Relaxed crystal structures

CaC (C2/m), relaxed in vdW-DF-cx:
{"group": "C2/m", "cell": {"a": 7.136, "b": 3.701, "c": 7.339, "beta": 116.26}, "sites": [["Ca", "4i", 0.234, 0, 0.2346], ["C", "4i", 0.453, 0, 0.0576]]}

LaSi2 (I41/amd), relaxed in vdW-DF-cx:
{"group": "I4_1/amd", "origin": 2, "cell": {"a": 4.281, "c": 13.881}, "sites": [["La", "4a", 0, 0.75, 0.125], ["Si", "8e", 0, 0.25, 0.2903]]}

Bi3Te4 (R-3m), relaxed in vdW-DF-cx:
{"group": "R-3m", "cell": {"a": 4.592, "c": 38.624}, "sites": [["Bi", "3a", 0, 0, 0], ["Bi", "6c", 0, 0, 0.4289], ["Te", "6c", 0, 0, 0.1364], ["Te", "6c", 0, 0, 0.2885]]}

ThCu3 (Cmcm), relaxed in vdW-DF-cx:
{"group": "Cmcm", "cell": {"a": 4.191, "b": 9.642, "c": 6.621}, "sites": [["Th", "4c", 0, 0.0821, 0.25], ["Cu", "4c", 0, 0.791, 0.25], ["Cu", "8f", 0, 0.3692, 0.0607]]}

PtTe (R-3m), relaxed in vdW-DF-cx:
{"group": "R-3m", "cell": {"a": 3.971, "c": 19.854}, "sites": [["Pt", "6c", 0, 0, 0.1302], ["Te", "6c", 0, 0, 0.4007]]}

Li4Ca3 (I4/mmm), relaxed in vdW-DF-cx:
{"group": "I4/mmm", "cell": {"a": 3.82, "c": 28.398}, "sites": [["Li", "4e", 0, 0, 0.1244], ["Li", "4e", 0, 0, 0.4236], ["Ca", "2a", 0, 0, 0], ["Ca", "4e", 0, 0, 0.2991]]}

Li4Ca3 (P-6m2), relaxed in vdW-DF-cx:
{"group": "P-6m2", "cell": {"a": 5.997, "c": 7.002}, "sites": [["Li", "1a", 0, 0, 0], ["Li", "3k", 0.1662, 0.8338, 0.5], ["Ca", "1c", "1/3", "2/3", 0], ["Ca", "2i", "2/3", "1/3", 0.2468]]}

Li2Ca (P63/mmc), relaxed in vdW-DF-cx:
{"group": "P6_3/mmc", "cell": {"a": 6.18, "c": 10.067}, "sites": [["Ca", "4f", "1/3", "2/3", 0.0625], ["Li", "2a", 0, 0, 0], ["Li", "6h", 0.8321, 0.6642, 0.25]]}
